Relaxed structures from a DFT study of the reaction OH* + CF3COOH → O2CCF3* + H2O (surface group's replacement) on hydroxylated MgO(111), with 13.1 bridging OH per nm²

They can include metastable forms and reference structures, such as a clean host or a free molecule. Learned potentials proposed many of the starting structures, and made any amorphous part.

A slab (C2F3H23Mg36O49), relaxed in r2SCAN+rVV10 with the first 36 atoms held:
113
Lattice="10.2758 0 0 -5.1379 8.8991 0 0 0 27.5" pbc="T T F"
H 0.854 1.482 6
H 5.992 1.482 6
H 3.423 2.966 6
H 8.561 2.966 6
H 0.854 4.449 6
H 5.992 4.449 6
H -1.714 5.932 6
H 3.423 5.932 6
H 0.854 7.415 6
H 5.992 7.415 6
H -1.715 8.898 6
H 3.424 8.898 6
O 0.855 1.48 6.954
O 5.993 1.48 6.954
O 3.424 2.963 6.954
O 8.562 2.963 6.954
O 0.855 4.446 6.954
O 5.993 4.446 6.954
O -1.714 5.929 6.954
O 3.424 5.929 6.954
O 0.855 7.412 6.954
O 5.993 7.412 6.954
O -1.714 8.896 6.954
O 3.424 8.896 6.954
Mg 2.567 1.48 8.017
Mg 7.705 1.48 8.017
Mg -0.002 2.963 8.017
Mg 5.136 2.963 8.017
Mg 2.567 4.446 8.017
Mg 7.705 4.446 8.017
Mg -0.002 5.93 8.017
Mg 5.136 5.93 8.017
Mg -2.57 7.413 8.017
Mg 2.567 7.413 8.017
Mg -0.002 8.896 8.017
Mg 5.136 8.896 8.017
O 4.279 1.479 9.23
O 9.42 1.48 9.233
O 1.715 2.969 9.241
O 6.849 2.962 9.229
O -0.857 4.446 9.231
O 4.278 4.448 9.239
O 1.713 5.93 9.241
O 6.843 5.931 9.236
O -0.859 7.412 9.232
O 4.278 7.413 9.239
O -3.427 8.898 9.234
O 1.714 8.89 9.24
Mg 8.564 0.002 10.447
Mg 5.993 1.479 10.447
Mg 3.425 2.957 10.446
Mg 8.563 2.962 10.447
Mg 5.998 4.442 10.441
Mg -1.715 5.928 10.445
Mg 3.422 5.931 10.449
Mg -4.28 7.417 10.445
Mg 0.849 7.413 10.448
Mg -1.715 8.898 10.449
Mg 0.857 1.483 10.453
Mg 0.851 4.445 10.451
O 5.137 2.957 11.637
O 7.705 4.446 11.643
O -0.006 5.93 11.647
O 2.569 1.485 11.663
O 7.708 1.476 11.653
O 0.002 2.964 11.656
O 2.581 4.469 11.698
O 5.11 5.938 11.675
O -2.576 7.413 11.655
O 2.578 7.389 11.696
O -5.135 8.896 11.654
O -0.001 8.897 11.651
Mg 4.314 4.415 12.837
Mg 6.846 0.005 12.886
Mg -0.856 1.484 12.887
Mg 4.281 1.48 12.885
Mg 1.714 2.957 12.902
Mg 6.853 2.963 12.885
Mg -0.862 4.442 12.878
Mg -3.419 5.921 12.877
Mg 1.668 5.933 12.874
Mg -0.865 7.417 12.875
Mg 4.299 7.443 12.855
Mg -3.427 8.89 12.894
O 0.857 1.472 13.941
O 5.991 1.479 13.937
O -1.708 2.96 13.935
O 3.438 2.992 13.938
O 0.861 4.447 13.921
O 6.003 4.442 13.891
O -1.706 5.932 13.931
O 0.852 7.416 13.913
O 5.97 7.39 13.939
O -1.715 8.897 13.939
O 3.432 8.881 13.917
O 3.395 5.921 14.264
H 5.774 4.58 14.815
H 3.423 0.001 14.894
H 0.837 1.481 14.895
H 6.002 1.533 14.89
H 3.541 2.989 14.888
H 8.501 3.004 14.886
H 0.814 4.488 14.872
H -1.753 5.898 14.884
H 6.006 7.333 14.892
H 0.762 7.451 14.86
H 3.399 8.896 14.869
C 3.649 5.793 15.51
O 4.605 5.258 16.051
F 1.376 5.868 16.371
F 2.479 7.737 16.381
C 2.613 6.398 16.521
F 2.977 6.176 17.779
